Relaxed structures: Pm-3m SrZrO3(100) on Pm-3m ScF3(100)

2 cells of SrZrO3(100) on 2 of ScF3(100), with [01-1] along [011]; the film is strained by −2.6% and −2.6% in the plane and +1.5% along its normal. The learned potential PET-MAD placed the film on the substrate, for up to three pairs of terminations. DFT then relaxed up to 6 Å on each side of the interface, with the rest of the substrate held and the rest of the film rigid, and the same atoms of each slab alone.

The interface (30 F, 30 O, 10 Sc, 10 Sr and 10 Zr atoms), relaxed in r2SCAN+rVV10:
90
Lattice="4.0316 4.0316 0 -4.0316 4.0316 0 0 0 53.76" pbc="T T F"
F 0.011 0.033 7.448
Sc 4.031 4.031 9.277
F 0.006 2.064 9.379
F -1.969 4.018 9.38
F 1.966 4.043 9.36
F -0.019 5.997 9.354
Sc -0.001 4.03 9.578
F 0.004 4.041 11.501
F 4.026 4.034 11.472
Sc 0 0 13.493
F 0 2.016 13.493
F -2.016 4.032 13.493
Sc 0 4.032 13.493
F 2.016 4.032 13.493
F 0 6.047 13.493
F 0 0 15.509
F 0 4.032 15.509
Sc 0 0 17.525
F 0 2.016 17.525
F -2.016 4.032 17.525
Sc 0 4.032 17.525
F 2.016 4.032 17.525
F 0 6.047 17.525
F 0 0 19.541
F 0 4.032 19.541
Sc 0 0 21.557
F 0 2.016 21.557
F -2.016 4.032 21.557
Sc 0 4.032 21.557
F 2.016 4.032 21.557
F 0 6.047 21.557
F 0.011 0.107 23.567
F 0.012 3.929 23.567
F -1.253 6.05 24.631
F -0.333 2.019 25.528
Sc 3.586 3.848 25.501
Sc -0.445 4.223 25.501
F -2.423 3.831 25.748
F 1.608 4.239 25.749
F -0.187 6.052 26.581
O -0.374 3.76 27.541
O 3.659 4.312 27.542
Sr 1.493 2.02 27.577
Sr 1.888 6.051 27.691
O 1.695 3.531 29.603
Zr 3.705 4.019 29.629
Zr -0.327 4.054 29.629
O -2.337 4.542 29.605
O 0.212 6.052 29.585
O -0.777 2.021 29.841
Sr 1.651 2.021 31.738
O 3.723 3.945 31.714
O -0.307 4.127 31.714
Sr 1.635 6.052 31.79
O -0.341 2.021 33.82
O -2.356 4.036 33.82
Zr -0.34 4.036 33.82
O 1.675 4.036 33.82
Zr 3.691 4.036 33.82
O -0.34 6.052 33.82
Sr 1.675 2.021 35.92
O -0.34 4.036 35.92
O 3.691 4.036 35.92
Sr 1.675 6.052 35.92
O -0.341 2.021 38.02
O -2.356 4.036 38.02
Zr -0.34 4.036 38.02
O 1.675 4.036 38.02
Zr 3.691 4.036 38.02
O -0.34 6.052 38.02
Sr 1.675 2.021 40.12
O -0.34 4.036 40.12
O 3.691 4.036 40.12
Sr 1.675 6.052 40.12
O -0.317 2.021 42.197
O -2.351 4.039 42.201
Zr -0.338 4.037 42.198
O 1.681 4.039 42.201
Zr 3.693 4.037 42.198
O -0.317 6.053 42.197
O -0.337 4.034 44.307
O 3.694 4.034 44.307
Sr 1.67 2.019 44.395
Sr 1.67 6.05 44.395
O -0.329 2.017 46.262
O -2.353 4.029 46.312
Zr -0.342 4.033 46.297
O 1.678 4.029 46.312
Zr 3.69 4.033 46.297
O -0.329 6.048 46.262

The strained slab of Pm-3m SrZrO3(100) alone (30 O, 10 Sr and 10 Zr atoms), relaxed in r2SCAN+rVV10:
50
Lattice="4.0316 4.0316 0 -4.0316 4.0316 0 0 0 32" pbc="T T F"
O 3.611 3.792 6.621
O -0.079 4.138 6.621
Sr 1.652 2.194 6.763
Sr 1.52 6.095 6.762
O -0.843 2.031 8.585
O -2.347 4.559 8.587
Zr -0.337 4.062 8.67
Zr 3.685 4.052 8.67
O 1.687 3.515 8.837
O 0.202 6.061 8.838
Sr 1.684 1.978 10.845
O -0.43 3.978 10.779
O 3.767 4.147 10.779
Sr 1.74 6.062 10.846
O -0.325 2.025 12.883
O -2.341 4.041 12.883
Zr -0.325 4.041 12.883
O 1.691 4.041 12.883
Zr 3.706 4.041 12.883
O -0.325 6.057 12.883
Sr 1.691 2.025 14.982
O -0.325 4.041 14.982
O 3.706 4.041 14.982
Sr 1.691 6.057 14.982
O -0.325 2.025 17.082
O -2.341 4.041 17.082
Zr -0.325 4.041 17.082
O 1.691 4.041 17.082
Zr 3.706 4.041 17.082
O -0.325 6.057 17.082
Sr 1.691 2.025 19.183
O -0.325 4.041 19.183
O 3.706 4.041 19.183
Sr 1.691 6.057 19.183
O -0.302 2.026 21.259
O -2.336 4.044 21.264
Zr -0.323 4.042 21.261
O 1.696 4.044 21.264
Zr 3.708 4.042 21.261
O -0.302 6.057 21.259
O -0.322 4.038 23.369
O 3.71 4.038 23.369
Sr 1.685 2.023 23.458
Sr 1.685 6.055 23.458
O -0.314 2.021 25.325
O -0.314 6.053 25.325
O -2.338 4.033 25.375
Zr -0.326 4.038 25.359
O 1.693 4.033 25.375
Zr 3.705 4.038 25.359

The interface (30 F, 30 O, 10 Sc, 10 Sr and 10 Zr atoms), relaxed in r2SCAN+rVV10:
90
Lattice="4.0316 4.0316 0 -4.0316 4.0316 0 0 0 53.76" pbc="T T F"
F 0.011 0.033 6.867
Sc 4.031 4.031 8.697
F 0.006 2.064 8.799
F -1.969 4.018 8.8
F 1.966 4.043 8.78
F -0.019 5.997 8.773
Sc -0.001 4.03 8.997
F 0.004 4.041 10.921
F 4.026 4.034 10.892
Sc 0 0 12.913
F 0 2.016 12.913
F -2.016 4.032 12.913
Sc 0 4.032 12.913
F 2.016 4.032 12.913
F 0 6.047 12.913
F 0 0 14.929
F 0 4.032 14.929
Sc 0 0 16.945
F 0 2.016 16.945
F -2.016 4.032 16.945
Sc 0 4.032 16.945
F 2.016 4.032 16.945
F 0 6.047 16.945
F 0 0 18.96
F 0 4.032 18.96
Sc 0 0 20.976
F 0 2.016 20.976
F -2.016 4.032 20.976
Sc 0 4.032 20.976
F 2.016 4.032 20.976
F 0 6.047 20.976
F 0.357 3.878 22.923
F 3.814 4.122 23.036
F -1.914 3.952 24.397
F 0.314 6.029 24.655
Sc 0.099 4.019 24.835
F 0.107 2.014 25.142
Sc -3.809 3.979 25.105
F 2.056 3.926 25.719
F -0.811 4.662 26.415
O -3.639 3.869 27.129
Zr -1.688 3.91 28.14
Zr 2.346 3.892 28.093
O -1.655 1.886 28.235
O 0.375 3.885 28.549
O -1.705 5.938 28.522
O -2.056 3.819 30.143
O 2.82 3.984 30.101
Sr 0.334 5.913 30.117
Sr 0.342 1.953 30.156
O 0.371 4.27 32.012
Zr -1.691 3.879 32.218
Zr 2.428 3.894 32.201
O -2.104 5.901 32.201
O -1.164 1.868 32.279
O 0.365 7.369 32.376
Sr 0.368 1.869 34.298
O -1.648 3.884 34.298
O 2.384 3.884 34.298
Sr 0.368 5.9 34.298
O -1.648 1.869 36.398
O -3.664 3.884 36.398
Zr -1.648 3.884 36.398
O 0.368 3.884 36.398
Zr 2.384 3.884 36.398
O -1.648 5.9 36.398
Sr 0.368 1.869 38.498
O -1.648 3.884 38.498
O 2.384 3.884 38.498
Sr 0.368 5.9 38.498
O -1.648 1.869 40.598
O -3.664 3.884 40.598
Zr -1.648 3.884 40.598
O 0.368 3.884 40.598
Zr 2.384 3.884 40.598
O -1.648 5.9 40.598
Sr 0.366 1.866 42.636
Sr 0.366 5.898 42.636
O -1.648 3.883 42.682
O 2.384 3.883 42.682
O -1.669 1.864 44.77
O -3.671 3.869 44.773
Zr -1.653 3.881 44.828
O 0.361 3.869 44.773
Zr 2.379 3.881 44.828
O -1.669 5.895 44.77
Sr 0.37 1.873 46.627
Sr 0.37 5.905 46.627
O -1.66 3.872 46.888
O 2.371 3.872 46.888

The strained slab of Pm-3m SrZrO3(100) alone (30 O, 10 Sr and 10 Zr atoms), relaxed in r2SCAN+rVV10:
50
Lattice="4.0316 4.0316 0 -4.0316 4.0316 0 0 0 33.6" pbc="T T F"
O 0.371 3.572 7.27
O -1.336 5.899 7.348
Zr -1.625 3.926 7.552
Zr 2.336 3.868 7.551
O -3.655 4.074 7.736
O -1.835 1.861 7.761
Sr 0.272 1.921 9.451
O 2.198 3.667 9.536
O -1.407 4.043 9.536
Sr 0.312 6.006 9.462
O -3.671 4.344 11.508
O 1.915 5.905 11.532
Zr -1.639 3.916 11.634
Zr 2.347 3.877 11.634
O 0.358 3.362 11.727
O -1.134 5.908 11.722
Sr 0.36 1.874 13.711
O -1.655 3.89 13.711
O 2.376 3.89 13.711
Sr 0.36 5.906 13.711
O -1.655 1.874 15.811
O -3.671 3.89 15.811
Zr -1.655 3.89 15.811
O 0.36 3.89 15.811
Zr 2.376 3.89 15.811
O -1.655 5.906 15.811
Sr 0.36 1.874 17.911
O -1.655 3.89 17.911
O 2.376 3.89 17.911
Sr 0.36 5.906 17.911
O -1.655 1.874 20.011
O -3.671 3.89 20.011
Zr -1.655 3.89 20.011
O 0.36 3.89 20.011
Zr 2.376 3.89 20.011
O -1.655 5.906 20.011
Sr 0.359 1.872 22.049
Sr 0.359 5.903 22.049
O -1.655 3.889 22.095
O 2.376 3.889 22.095
O -1.677 1.869 24.183
O -3.678 3.875 24.186
Zr -1.66 3.887 24.24
O 0.353 3.875 24.186
Zr 2.371 3.887 24.24
O -1.676 5.901 24.183
Sr 0.363 1.879 26.04
Sr 0.362 5.911 26.04
O -1.668 3.878 26.3
O 2.364 3.878 26.3
